Relaxed crystal structures

Ti2SiO6 (P42/mcm), relaxed in r2SCAN:
{"group": "P4_2/mcm", "cell": {"a": 5.148, "c": 9.799}, "sites": [["Ti", "4i", 0.3135, 0.3135, 0], ["Si", "2b", 0, 0, 0.25], ["O", "4j", 0.3301, 0.3301, 0.5], ["O", "8o", 0.184, 0.184, 0.1565]]}

Ti2SiO6 (Pnma), relaxed in r2SCAN:
{"group": "Pbnm", "cell": {"a": 4.888, "b": 9.154, "c": 8.763}, "sites": [["Ti", "8d", 0.8776, 0.1421, 0.0738], ["Si", "4c", 0.3987, 0.9416, 0.25], ["O", "4c", 0.6971, 0.025, 0.25], ["O", "4c", 0.4641, 0.7632, 0.25], ["O", "8d", 0.2174, 0.988, 0.099], ["O", "8d", 0.5821, 0.2486, 0.0578]]}

Ti2SiO6 (P222), relaxed in r2SCAN:
{"group": "P222", "cell": {"a": 5.275, "b": 5.409, "c": 28.285}, "sites": [["Ti", "1a", 0, 0, 0], ["Ti", "1e", 0.5, 0.5, 0], ["Ti", "4u", 0.2504, 0.2503, 0.0847], ["Ti", "2s", 0, 0.5, 0.1694], ["Ti", "2r", 0.5, 0, 0.1696], ["Ti", "4u", 0.2746, 0.7247, 0.2548], ["Si", "2q", 0, 0, 0.3462], ["Si", "4u", 0.2517, 0.3363, 0.4225], ["Si", "1f", 0.5, 0, 0.5], ["O", "2q", 0, 0, 0.0704], ["O", "2t", 0.5, 0.5, 0.0701], ["O", "4u", 0.25, 0.2498, 0.0145], ["O", "4u", 0.2564, 0.2562, 0.155], ["O", "2s", 0, 0.5, 0.099], ["O", "2r", 0.5, 0, 0.0993], ["O", "2s", 0, 0.5, 0.2389], ["O", "2r", 0.5, 0, 0.2401], ["O", "4u", 0.2428, 0.7578, 0.1845], ["O", "2t", 0.5, 0.5, 0.2708], ["O", "4u", 0.1594, 0.821, 0.3116], ["O", "4u", 0.1947, 0.1564, 0.3783], ["O", "4u", 0.3157, 0.1716, 0.4685], ["O", "2s", 0, 0.5, 0.4329], ["O", "2t", 0.5, 0.5, 0.41]]}

Ti2SiO6 (P-1), relaxed in r2SCAN:
{"group": "P-1", "cell": {"a": 5.595, "b": 5.133, "c": 7.299, "alpha": 106.93, "beta": 101.87, "gamma": 89.51}, "sites": [["Ti", "2i", 0.6354, 0.6996, 0.6692], ["Ti", "2i", 0.9705, 0.1953, 0.6803], ["Si", "2i", 0.2317, 0.7989, 0.9197], ["O", "2i", 0.9873, 0.5897, 0.8145], ["O", "2i", 0.4659, 0.6511, 0.8475], ["O", "2i", 0.1971, 0.0644, 0.8393], ["O", "2i", 0.7341, 0.0928, 0.8413], ["O", "2i", 0.8483, 0.8291, 0.513], ["O", "2i", 0.3538, 0.6754, 0.4703]]}

Ti2SiO6 (P1), relaxed in r2SCAN:
{"group": "P1", "cell": {"a": 5.249, "b": 5.415, "c": 31.579, "alpha": 87.32, "beta": 87.14, "gamma": 89.38}, "sites": [["Ti", "1a", 0.275, 0.275, 0], ["Ti", "1a", 0.7243, 0.737, -0.0017], ["Ti", "1a", 0.4657, 0.9707, 0.0766], ["Ti", "1a", 0.9608, 0.4712, 0.0759], ["Ti", "1a", 0.1949, 0.6969, 0.1516], ["Ti", "1a", 0.6941, 0.1999, 0.1519], ["Ti", "1a", 0.9215, 0.9277, 0.2287], ["Ti", "1a", 0.4211, 0.4281, 0.2289], ["Ti", "1a", 0.149, 0.1575, 0.3045], ["Ti", "1a", 0.6488, 0.6577, 0.3043], ["Ti", "1a", 0.377, 0.8857, 0.3815], ["Ti", "1a", 0.8752, 0.3875, 0.3813], ["Ti", "1a", 0.1079, 0.6116, 0.457], ["Ti", "1a", 0.5999, 0.121, 0.4569], ["Ti", "1a", 0.7946, 0.813, 0.5314], ["Ti", "1a", 0.3342, 0.3516, 0.5368], ["Si", "1a", 0.338, 0.4579, 0.6358], ["Si", "1a", 0.8451, 0.7857, 0.6293], ["Si", "1a", 0.5638, 0.083, 0.6983], ["Si", "1a", 0.7833, 0.4005, 0.7684], ["Si", "1a", 0.2787, 0.7137, 0.7609], ["Si", "1a", 0.034, 0.045, 0.8333], ["Si", "1a", 0.2935, 0.3353, 0.8996], ["Si", "1a", 0.7989, 0.6724, 0.8975], ["O", "1a", 0.1934, 0.1982, 0.0614], ["O", "1a", 0.7332, 0.7367, 0.0638], ["O", "1a", 0.527, 1.0232, 0.0138], ["O", "1a", 0.9829, 0.4939, 0.0117], ["O", "1a", 0.4459, 0.9537, 0.139], ["O", "1a", 0.9514, 0.4492, 0.1388], ["O", "1a", 0.2261, 0.7017, 0.0886], ["O", "1a", 0.6935, 0.2336, 0.0896], ["O", "1a", 0.1744, 0.6811, 0.2151], ["O", "1a", 0.6763, 0.1819, 0.2153], ["O", "1a", 0.9386, 0.9432, 0.1648], ["O", "1a", 0.4421, 0.4468, 0.1657], ["O", "1a", 0.9032, 0.9106, 0.2915], ["O", "1a", 0.4021, 0.4114, 0.2916], ["O", "1a", 0.1682, 0.1737, 0.2417], ["O", "1a", 0.6669, 0.6751, 0.2416], ["O", "1a", 0.1321, 0.1425, 0.3683], ["O", "1a", 0.6281, 0.6387, 0.3675], ["O", "1a", 0.3949, 0.9044, 0.318], ["O", "1a", 0.8946, 0.4032, 0.3178], ["O", "1a", 0.3745, 0.8552, 0.4442], ["O", "1a", 0.8436, 0.3842, 0.4439], ["O", "1a", 0.1192, 0.6365, 0.3943], ["O", "1a", 0.6245, 0.1312, 0.3943], ["O", "1a", 0.053, 0.5575, 0.5202], ["O", "1a", 0.5511, 0.0815, 0.5205], ["O", "1a", 0.8786, 0.8904, 0.4722], ["O", "1a", 0.3406, 0.3542, 0.4686], ["O", "1a", 0.476, 0.5302, 0.9931], ["O", "1a", 0.5534, 0.5898, 0.5394], ["O", "1a", 0.2851, 0.3019, 0.5941], ["O", "1a", 0.9041, 0.9089, 0.5817], ["O", "1a", 0.0981, 0.6414, 0.6441], ["O", "1a", 0.6045, 0.6035, 0.6277], ["O", "1a", 0.3676, 0.2811, 0.6778], ["O", "1a", 0.769, 0.9956, 0.6621], ["O", "1a", 0.728, 0.1966, 0.7345], ["O", "1a", 0.3914, 0.8573, 0.7182], ["O", "1a", 0.5142, 0.5443, 0.7779], ["O", "1a", 0.0219, 0.5693, 0.7498], ["O", "1a", 0.8756, 0.2733, 0.8123], ["O", "1a", 0.1938, 0.9016, 0.797], ["O", "1a", 0.2502, 0.14, 0.8636], ["O", "1a", 0.8157, 0.8748, 0.8581], ["O", "1a", 0.0725, 0.5389, 0.8955], ["O", "1a", 0.5672, 0.4762, 0.895], ["O", "1a", 0.248, 0.1889, 0.9457], ["O", "1a", 0.7827, 0.8126, 0.9422]]}

Ti2SiO6 (P2), relaxed in r2SCAN:
{"group": "P2", "cell": {"a": 5.518, "b": 5.215, "c": 27.126, "beta": 80.61}, "sites": [["Ti", "1a", 0, 0, 0], ["Ti", "1c", 0.5, 0.2489, 0], ["Ti", "2e", 0.1648, 0.4996, 0.0877], ["Ti", "2e", 0.668, 0.7467, 0.0886], ["Ti", "2e", 0.3364, 0.0002, 0.1754], ["Ti", "2e", 0.8426, 0.2471, 0.1778], ["Ti", "2e", 0.515, 0.5228, 0.2574], ["Ti", "2e", -0.0159, 0.7601, 0.2713], ["Si", "2e", 0.1003, 0.2596, 0.3439], ["Si", "2e", 0.6963, 0.5107, 0.4287], ["Si", "2e", 0.3937, 0.0248, 0.4193], ["Si", "1b", 0, 0.7774, 0.5], ["O", "2e", 0.657, 0, 0.0365], ["O", "2e", 0.156, 0.2477, 0.0366], ["O", "2e", 0.823, 0.4884, 0.1224], ["O", "2e", 0.322, 0.744, 0.1258], ["O", "2e", 0.5083, 0.5022, 0.0514], ["O", "2e", 0.0129, 0.7503, 0.0519], ["O", "2e", -0.0067, 0.004, 0.2154], ["O", "2e", 0.5038, 0.2312, 0.2164], ["O", "2e", 0.6773, -0.0041, 0.1402], ["O", "2e", 0.1842, 0.2469, 0.1405], ["O", "2e", 0.1916, 0.4777, 0.3012], ["O", "2e", 0.6822, 0.6666, 0.3036], ["O", "2e", 0.8563, 0.5213, 0.2212], ["O", "2e", 0.3506, 0.7562, 0.2289], ["O", "2e", -0.0052, 0.0215, 0.3162], ["O", "2e", 0.9135, 0.4131, 0.3854], ["O", "2e", 0.3295, 0.1413, 0.3673], ["O", "2e", 0.5274, 0.2594, 0.4433], ["O", "2e", 0.5545, 0.7618, 0.4114], ["O", "2e", 0.8071, 0.5965, 0.4777], ["O", "2e", 0.1405, 0.958, 0.4561]]}

Ti2SiO6 (I-4), relaxed in r2SCAN:
{"group": "I-4", "cell": {"a": 5.334, "c": 56.626}, "sites": [["Ti", "2a", 0, 0, 0], ["Ti", "2b", 0, 0, 0.5], ["Ti", "8g", 0.2504, 0.2503, 0.0424], ["Ti", "4f", 0, 0.5, 0.0848], ["Ti", "4f", 0, 0.5, 0.9151], ["Ti", "8g", 0.2742, 0.7249, 0.1275], ["Si", "4e", 0, 0, 0.1733], ["Si", "8g", 0.2487, 0.335, 0.212], ["Si", "2d", 0, 0.5, 0.75], ["O", "4e", 0, 0, 0.0352], ["O", "4e", 0, 0, 0.535], ["O", "8g", 0.2504, 0.2494, 0.0073], ["O", "8g", 0.2567, 0.2568, 0.0776], ["O", "4f", 0, 0.5, 0.0496], ["O", "4f", 0, 0.5, 0.9503], ["O", "4f", 0, 0.5, 0.1196], ["O", "4f", 0, 0.5, 0.88], ["O", "8g", 0.2423, 0.7583, 0.0924], ["O", "4e", 0, 0, 0.6355], ["O", "8g", 0.1622, 0.8225, 0.156], ["O", "8g", 0.1909, 0.1642, 0.1891], ["O", "8g", 0.2999, 0.1523, 0.2342], ["O", "4f", 0, 0.5, 0.2175], ["O", "4e", 0, 0, 0.7072]]}

Ti14SiO30 (P-42m), relaxed in r2SCAN:
{"group": "P-42m", "cell": {"a": 5.376, "c": 19.442}, "sites": [["Ti", "1a", 0, 0, 0], ["Ti", "1d", 0.5, 0.5, 0], ["Ti", "4n", 0.2503, 0.2503, 0.1221], ["Ti", "4m", 0, 0.5, 0.2444], ["Ti", "4n", 0.2758, 0.7242, 0.3673], ["Si", "1c", 0, 0, 0.5], ["O", "2g", 0, 0, 0.102], ["O", "2h", 0.5, 0.5, 0.1016], ["O", "4n", 0.2499, 0.2499, 0.0203], ["O", "4n", 0.2553, 0.2553, 0.2241], ["O", "4m", 0, 0.5, 0.1424], ["O", "4m", 0, 0.5, 0.3458], ["O", "4n", 0.2437, 0.7563, 0.2655], ["O", "2h", 0.5, 0.5, 0.3903], ["O", "4n", 0.1686, 0.8314, 0.4496]]}

Ti2SiO6 (Pnma), relaxed in r2SCAN+rVV10:
{"group": "Pbnm", "cell": {"a": 4.862, "b": 9.13, "c": 8.726}, "sites": [["Ti", "8d", 0.8794, 0.1423, 0.0735], ["Si", "4c", 0.3996, 0.9421, 0.25], ["O", "4c", 0.7009, 0.0236, 0.25], ["O", "4c", 0.4612, 0.763, 0.25], ["O", "8d", 0.2185, 0.9894, 0.0983], ["O", "8d", 0.5792, 0.248, 0.0603]]}

Ti2SiO6 (I-4), relaxed in r2SCAN+rVV10:
{"group": "I-4", "cell": {"a": 5.325, "c": 56.463}, "sites": [["Ti", "2a", 0, 0, 0], ["Ti", "2b", 0, 0, 0.5], ["Ti", "8g", 0.2505, 0.2504, 0.0424], ["Ti", "4f", 0, 0.5, 0.0847], ["Ti", "4f", 0, 0.5, 0.9152], ["Ti", "8g", 0.2739, 0.7251, 0.1275], ["Si", "4e", 0, 0, 0.1733], ["Si", "8g", 0.2484, 0.3345, 0.212], ["Si", "2d", 0, 0.5, 0.75], ["O", "4e", 0, 0, 0.0353], ["O", "4e", 0, 0, 0.5351], ["O", "8g", 0.2506, 0.2492, 0.0072], ["O", "8g", 0.2585, 0.2585, 0.0776], ["O", "4f", 0, 0.5, 0.0495], ["O", "4f", 0, 0.5, 0.9504], ["O", "4f", 0, 0.5, 0.1196], ["O", "4f", 0, 0.5, 0.8799], ["O", "8g", 0.2405, 0.7601, 0.0922], ["O", "4e", 0, 0, 0.6355], ["O", "8g", 0.1621, 0.8212, 0.156], ["O", "8g", 0.1923, 0.1642, 0.189], ["O", "8g", 0.2969, 0.1498, 0.2342], ["O", "4f", 0, 0.5, 0.2176], ["O", "4e", 0, 0, 0.7074]]}

Ti2SiO6 (P-1), relaxed in r2SCAN:
{"group": "P-1", "cell": {"a": 7.679, "b": 7.807, "c": 7.908, "alpha": 73.57, "beta": 85.69, "gamma": 64.33}, "sites": [["Ti", "2i", 0.0157, 0.2708, 0.1148], ["Ti", "2i", 0.2537, 0.0244, 0.7864], ["Ti", "2i", 0.3621, 0.3484, 0.8658], ["Ti", "2i", 0.3665, 0.3585, 0.2435], ["Si", "2i", 0.123, 0.6575, 0.4849], ["Si", "2i", 0.3636, 0.9125, 0.3967], ["O", "2i", 0.0927, 0.1957, 0.5977], ["O", "2i", 0.1025, 0.883, 0.8561], ["O", "2i", 0.1344, 0.5812, 0.7012], ["O", "2i", 0.1781, 0.4792, 0.0387], ["O", "2i", 0.1799, 0.1905, 0.9324], ["O", "2i", 0.2109, 0.4708, 0.4029], ["O", "2i", 0.2339, 0.1414, 0.2869], ["O", "2i", 0.2475, 0.7821, 0.4131], ["O", "2i", 0.4272, 0.8806, 0.601], ["O", "2i", 0.4456, 0.1741, 0.7166], ["O", "2i", 0.4844, 0.8027, 0.9302], ["O", "2i", 0.4975, 0.5082, 0.2023]]}

Ti2SiO6 (P-1), relaxed in r2SCAN+rVV10:
{"group": "P-1", "cell": {"a": 7.66, "b": 7.784, "c": 7.893, "alpha": 73.59, "beta": 85.69, "gamma": 64.39}, "sites": [["Ti", "2i", 0.0161, 0.2713, 0.1142], ["Ti", "2i", 0.2544, 0.0235, 0.7864], ["Ti", "2i", 0.3616, 0.3484, 0.8655], ["Ti", "2i", 0.3657, 0.3585, 0.2438], ["Si", "2i", 0.1219, 0.6575, 0.4852], ["Si", "2i", 0.3635, 0.9125, 0.3968], ["O", "2i", 0.094, 0.1944, 0.5967], ["O", "2i", 0.1023, 0.8832, 0.8571], ["O", "2i", 0.134, 0.5809, 0.7019], ["O", "2i", 0.1775, 0.4791, 0.0393], ["O", "2i", 0.1803, 0.191, 0.9319], ["O", "2i", 0.2088, 0.4702, 0.4033], ["O", "2i", 0.2341, 0.1419, 0.2868], ["O", "2i", 0.2474, 0.7816, 0.4128], ["O", "2i", 0.4274, 0.8806, 0.6012], ["O", "2i", 0.4452, 0.1743, 0.7162], ["O", "2i", 0.4846, 0.8026, 0.9302], ["O", "2i", 0.4971, 0.5084, 0.2033]]}
